Relaxed structures: P-3m1 HfS2(0001) on P63/mmc WSe2(0001)

3 cells of HfS2(0001) on 4 of WSe2(0001), with [01-10] along [11-20]; the film is strained by +5.0% and +5.0% in the plane and −3.2% along its normal. The learned potential PET-MAD placed the film on the substrate, for up to three pairs of terminations. DFT then relaxed up to 6 Å on each side of the interface, with the rest of the substrate held and the rest of the film rigid, and the same atoms of each slab alone.

The strained slab of P-3m1 HfS2(0001) alone (12 Hf and 24 S atoms), relaxed in r2SCAN+rVV10:
36
Lattice="6.5986 0 0 -3.2993 5.7146 0 0 0 33.6" pbc="T T F"
S 0.187 0.951 6.878
S 3.486 2.856 6.878
S 0.187 4.761 6.878
Hf 4.586 0.951 8.233
Hf 1.287 2.856 8.233
Hf -2.012 4.761 8.233
S 2.387 0.951 9.588
S -0.913 2.856 9.588
S 2.387 4.761 9.588
S 0.188 0.954 12.6
S 3.488 2.859 12.6
S 0.188 4.764 12.6
Hf 4.589 0.956 13.951
Hf 1.29 2.861 13.951
Hf -2.009 4.765 13.951
S 2.389 0.956 15.302
S -0.911 2.861 15.302
S 2.389 4.766 15.302
S 0.188 0.954 18.294
S 3.488 2.859 18.294
S 0.188 4.764 18.294
Hf 4.589 0.956 19.645
Hf 1.29 2.861 19.645
Hf -2.009 4.765 19.645
S 2.389 0.956 20.996
S -0.911 2.861 20.996
S 2.389 4.766 20.996
S 0.188 0.951 24.002
S 3.488 2.856 24.002
S 0.188 4.761 24.002
Hf 4.588 0.946 25.349
Hf 1.288 2.851 25.349
Hf -2.011 4.756 25.349
S 2.391 0.952 26.696
S -0.909 2.857 26.696
S 2.391 4.762 26.696
